Relaxed surfaces of Nb3N2 (R-3c)

Miller indices refer to the conventional cell with roughly a = 5.3 Å, c = 15.4 Å. A slab's termination, or an adsorbate's site, needn't be the most stable one. Unless it was free, the lattice is the bulk crystal's, which may come from another functional.

A (01-12) slab (12 N and 18 Nb atoms), relaxed in r2SCAN+rVV10:
30
Lattice="5.2487 0 0 0 6.0012 0 0 0 25.189" pbc="T T F"
Nb 3.641 1.751 7.582
Nb 4.232 4.752 7.582
N 0.075 2.907 7.885
N 2.55 5.907 7.885
Nb 0.928 1.055 8.674
Nb 1.696 4.056 8.674
N 2.628 2.257 9.349
N 5.245 5.258 9.349
Nb 3.479 0.31 9.959
Nb 4.395 3.31 9.959
Nb 1.768 2.524 11.286
Nb 0.856 5.525 11.286
N 2.622 0.563 11.906
N 0.002 3.564 11.906
Nb 4.316 1.763 12.594
Nb 3.557 4.764 12.594
N 2.622 2.963 13.283
N 0.002 5.964 13.283
Nb 1.768 1.002 13.903
Nb 0.856 4.003 13.903
Nb 4.395 0.216 15.23
Nb 3.479 3.217 15.23
N 2.628 1.269 15.84
N 5.245 4.27 15.84
Nb 0.928 2.471 16.515
Nb 1.696 5.472 16.515
N 0.075 0.62 17.304
N 2.55 3.62 17.304
Nb 3.641 1.775 17.607
Nb 4.232 4.776 17.607

A (11-23) slab (20 N and 30 Nb atoms), relaxed in r2SCAN+rVV10:
50
Lattice="6.0012 0 0 2.2953 8.7966 0 0 0 26.3993" pbc="T T F"
N 1.548 5.866 7.583
Nb 5.766 6.354 8.328
N 2.918 2.404 8.355
N 4.532 8.158 8.381
Nb 4.809 3.382 8.526
Nb 4.053 0.47 8.567
Nb 1.814 4.207 8.712
Nb 2.678 7.125 8.656
Nb 1.155 1.244 8.799
N 5.9 4.747 9.674
N 5.306 1.757 9.751
Nb 3.302 2.281 10.632
Nb 4.827 8.141 10.646
Nb 4.053 5.246 10.659
N 2.859 7.081 10.792
N 2.26 4.122 10.88
Nb 6.323 3.097 11.046
Nb 5.55 0.119 11.079
Nb 7.055 5.965 11.05
N 3.571 0.633 11.997
N 5.255 6.453 12.07
Nb 1.767 1.145 13.015
Nb 2.503 4.013 13.02
Nb 3.326 6.968 12.968
N 5.971 0.006 13.24
N 6.557 2.989 13.159
Nb 4.76 1.85 13.384
Nb 5.497 4.823 13.431
Nb 6.319 7.778 13.379
N 3.568 5.338 14.329
N 2.956 2.361 14.402
Nb 0.977 2.876 15.32
Nb 1.768 5.827 15.349
Nb 2.5 8.694 15.354
N 6.562 7.669 15.519
N 5.963 4.71 15.607
Nb 4.77 6.545 15.741
Nb 3.225 0.714 15.767
Nb 3.995 3.65 15.754
N 1.221 1.237 16.648
N 2.922 7.044 16.725
Nb 5.372 1.75 17.6
Nb 6.145 4.666 17.744
Nb 7.008 7.584 17.687
Nb 2.474 2.524 17.832
Nb 4.013 8.409 17.873
N 3.609 0.59 18.044
N 4.29 3.633 18.018
Nb 3.057 5.437 18.072
N 7.274 5.925 18.816

A (10-14) slab (16 N and 24 Nb atoms), relaxed in r2SCAN+rVV10 with the first 14 atoms held:
40
Lattice="5.2487 0 0 0 7.9727 0 0 0 25.6288" pbc="T T F"
Nb 1.768 3.121 11.308
Nb 3.481 7.108 11.308
N 2.624 1.09 11.4
N 2.624 5.076 11.4
N 0 2.365 12.24
N 0 6.352 12.24
Nb 0.857 0.334 12.332
Nb 4.392 4.32 12.332
Nb 3.535 1.462 13.297
Nb 1.714 5.449 13.297
Nb 0.857 2.591 14.261
Nb 4.392 6.577 14.261
N 0 0.559 14.353
N 0 4.546 14.353
Nb 3.567 2.395 7.621
Nb 1.682 6.381 7.621
N 0.016 1.607 8.324
N 5.233 5.594 8.324
Nb 0.777 3.647 8.478
Nb 4.472 7.633 8.478
Nb 1.729 0.861 9.337
N 2.599 2.902 9.335
Nb 3.52 4.847 9.337
N 2.65 6.888 9.335
Nb 4.32 2.012 10.368
Nb 0.929 5.998 10.368
N 2.645 1.827 15.171
N 2.603 5.813 15.171
Nb 3.478 3.773 15.269
Nb 1.77 7.759 15.269
Nb 4.379 0.922 16.276
Nb 0.87 4.909 16.276
Nb 1.873 2.132 17.143
Nb 3.376 6.119 17.143
N 2.612 0.076 17.355
N 2.637 4.062 17.355
Nb 4.513 3.408 17.955
Nb 0.736 7.395 17.955
N 0.134 1.525 18.125
N 5.115 5.511 18.125

A (10-11) slab (12 N and 18 Nb atoms), relaxed in r2SCAN+rVV10:
30
Lattice="5.2487 0 0 -2.6244 5.397 0 0 0 27.2007" pbc="T T F"
Nb 3.568 2.649 7.667
N 0.074 1.748 7.797
Nb 1.562 0.386 8.28
N 2.604 4.343 8.449
Nb 0.874 3.28 8.933
Nb 4.384 0.758 9.528
N -0.003 5.024 9.931
Nb -1.705 3.681 10.325
N -0.005 2.367 10.737
Nb 1.762 1.235 11.054
Nb 0.849 4.135 11.764
N 2.625 2.991 12.123
Nb 4.335 1.656 12.516
N 2.62 0.335 12.893
Nb -1.759 4.589 13.268
Nb 1.759 2.084 13.933
N 0.004 0.941 14.307
Nb 0.914 5.017 14.684
N 2.624 3.682 15.078
Nb -0.849 2.538 15.437
Nb 0.862 0.041 16.146
N 0.005 4.306 16.464
Nb 1.705 2.992 16.875
N 0.003 1.649 17.27
Nb 3.489 0.518 17.672
Nb -0.874 3.393 18.267
N 2.644 2.33 18.752
Nb 1.062 0.89 18.921
N -0.074 4.925 19.403
Nb 1.681 4.025 19.534

A (11-20) slab (16 N and 24 Nb atoms), relaxed in r2SCAN+rVV10:
40
Lattice="6.0012 0 0 1.4106 7.8469 0 0 0 24.4744" pbc="T T F"
Nb 4.059 5.885 7.573
Nb 1.089 0.699 7.718
Nb 5.617 3.224 7.718
N 5.101 1.248 8.222
N 1.605 2.676 8.222
N 5.873 5.226 8.24
N 2.245 6.544 8.24
Nb 1.803 4.634 9.09
Nb 6.314 7.136 9.09
Nb 3.353 1.962 9.184
Nb 0.353 1.962 10.063
Nb 4.809 4.595 10.063
Nb 3.308 7.175 10.063
N 2.178 1.257 10.939
N 4.528 2.667 10.939
N 2.853 5.173 10.91
N 5.264 6.597 10.91
Nb 4.109 0.678 11.772
Nb 2.597 3.246 11.772
Nb 1.058 5.885 11.812
Nb 1.109 0.678 12.702
Nb 5.598 3.246 12.702
Nb 4.059 5.885 12.662
N 5.179 1.257 13.536
N 1.528 2.667 13.536
N 5.854 5.173 13.564
N 2.263 6.597 13.564
Nb 3.353 1.962 14.412
Nb 1.808 4.595 14.411
Nb 6.309 7.175 14.411
Nb 0.353 1.962 15.291
Nb 4.804 4.634 15.384
Nb 3.314 7.136 15.384
N 2.872 5.226 16.234
N 5.245 6.544 16.234
N 2.101 1.248 16.253
N 4.606 2.676 16.253
Nb 4.09 0.699 16.756
Nb 2.617 3.224 16.756
Nb 1.058 5.885 16.902

A (11-26) slab (24 N and 36 Nb atoms), relaxed in r2SCAN+rVV10:
60
Lattice="7.9727 0 0 -3.4555 8.4088 0 0 0 24.6368" pbc="T T F"
N 5.582 0.732 7.529
Nb 3.494 1.451 7.535
N 1.587 0.708 7.634
N 3.62 6.389 7.582
Nb 1.478 7.111 7.647
Nb 2.983 4.366 7.659
N -0.429 6.35 7.82
Nb 5.581 5.647 8.15
Nb 4.264 8.356 8.074
Nb 6.304 2.61 8.155
Nb 1.343 2.182 9.236
Nb 0.27 4.952 9.248
Nb -0.965 7.826 9.254
N 2.192 4.128 9.531
N 6.183 4.196 9.528
N 3.392 1.411 9.62
N 7.363 1.423 9.605
Nb 5.327 0.547 9.807
Nb 3.094 6.173 9.841
Nb 4.218 3.363 9.888
Nb 0.187 0.093 11.091
Nb -0.94 2.934 11.077
Nb -2.045 5.676 11.099
N -1.299 7.668 11.342
N 2.671 7.655 11.317
N 0.005 4.9 11.452
N 3.981 4.914 11.46
Nb 3.034 1.214 11.732
Nb 1.962 4.085 11.691
Nb 0.728 6.887 11.728
Nb 5.913 0.756 12.909
Nb 4.679 3.558 12.946
Nb 3.607 6.429 12.905
N 2.659 2.729 13.177
N 6.635 2.743 13.185
N 0.515 8.397 13.319
N 4.484 8.384 13.295
Nb 0.713 1.968 13.538
Nb -1.519 7.551 13.546
Nb -0.392 4.709 13.559
Nb 2.423 4.28 14.749
Nb 3.547 1.47 14.796
Nb 1.314 7.096 14.829
N -0.722 6.22 15.032
N 3.249 6.233 15.016
N 0.457 3.447 15.108
N 4.449 3.515 15.106
Nb 6.37 2.691 15.389
Nb 5.297 5.461 15.401
Nb 4.15 8.226 15.383
Nb 1.06 1.996 16.487
Nb 0.337 5.033 16.482
Nb -1.079 7.696 16.563
N 7.07 1.294 16.817
Nb 5.163 0.533 16.989
Nb 3.658 3.277 16.978
N 5.054 6.936 17.003
N 3.021 1.255 17.055
Nb 3.147 6.192 17.101
N 1.059 6.912 17.107

A (20-25) slab (24 N and 36 Nb atoms), relaxed in r2SCAN+rVV10:
60
Lattice="5.2487 0 0 -2.6244 12.8343 0 0 0 26.1433" pbc="T T F"
Nb 1.796 7.488 7.776
N 2.736 9.347 7.93
N -0.027 6.724 8.12
Nb 1.566 1.458 8.256
Nb -1.862 11.279 8.535
N 5.149 0.398 8.719
Nb -0.785 8.513 8.762
Nb 3.671 5.541 9.027
N -0.011 10.511 9.01
Nb 4.426 2.439 9.326
Nb 0.81 12.334 9.576
N 0.01 4.318 9.715
Nb 1.721 9.429 9.858
N 2.627 1.538 10.012
Nb 0.86 6.356 10.1
Nb 1.744 3.422 10.476
N 0.027 8.257 10.729
Nb 0.908 0.417 10.782
N 2.641 5.408 10.84
Nb -0.845 10.287 11.124
Nb 3.475 7.311 11.388
N 0.015 12.154 11.6
Nb 4.339 4.32 11.717
N 2.604 9.311 11.786
Nb 3.476 1.335 11.992
Nb 1.773 11.21 12.35
N 2.595 3.201 12.501
Nb 0.912 8.188 12.611
N -0.017 0.385 12.71
Nb 1.788 5.205 12.866
Nb 0.836 2.263 13.277
N 2.641 7.083 13.434
Nb -0.912 12.115 13.532
N 0.029 4.267 13.642
Nb -1.773 9.092 13.794
Nb -0.852 6.133 14.152
Nb 3.534 3.148 14.426
N 2.644 10.991 14.357
N -0.015 8.148 14.543
Nb 4.398 0.157 14.755
Nb 0.845 10.015 15.02
N -0.017 2.06 15.303
Nb 1.716 7.051 15.362
N -0.027 12.046 15.414
Nb 0.881 4.046 15.668
Nb 1.764 1.112 16.043
N -0.002 5.93 16.132
Nb -1.721 10.873 16.285
N 2.614 3.15 16.428
Nb -0.81 7.968 16.567
Nb 3.448 5.029 16.818
Nb 4.202 1.927 17.117
N 0.011 9.791 17.134
N 2.724 7.07 17.424
Nb 0.785 11.789 17.382
Nb 1.862 9.023 17.609
Nb 1.058 6.01 17.887
N 2.651 0.744 18.023
N 2.513 10.955 18.214
Nb -1.796 12.814 18.367

A (01-15) slab (16 N and 24 Nb atoms), relaxed in r2SCAN+rVV10:
40
Lattice="5.2487 0 0 2.6244 9.1775 0 0 0 24.6498" pbc="T T F"
Nb 3.347 5.004 7.665
N 2.843 6.99 7.693
N 5.177 1.501 7.973
Nb 7.076 8.763 8.046
Nb 6.049 3.363 8.306
N 2.658 0.299 8.907
Nb 4.415 7.567 8.863
Nb 3.503 2.195 9.101
N 2.558 4.129 9.314
Nb 1.771 6.181 9.539
Nb 0.875 0.947 9.898
N 5.24 2.987 10.246
Nb 4.341 4.905 10.403
N 5.256 6.822 10.595
Nb 6.141 8.847 10.861
Nb 1.755 3.708 11.254
N 2.621 5.721 11.54
Nb 3.528 7.621 11.707
N 5.26 0.382 11.792
Nb 4.399 2.383 12.128
Nb 6.099 6.388 12.522
Nb 1.721 1.15 12.943
N 5.237 8.389 12.858
N 2.627 3.05 13.109
Nb 3.494 5.063 13.395
Nb 6.981 9.101 13.789
N 5.241 1.948 14.055
Nb 6.156 3.866 14.247
N 5.258 5.784 14.404
Nb 4.374 7.824 14.752
Nb 3.478 2.59 15.111
N 2.691 4.642 15.336
Nb 6.994 6.575 15.549
N 2.591 8.472 15.743
Nb 0.834 1.204 15.786
Nb 4.449 5.408 16.344
Nb 3.422 0.008 16.604
N 5.321 7.27 16.676
N 2.405 1.781 16.956
Nb 1.902 3.767 16.985
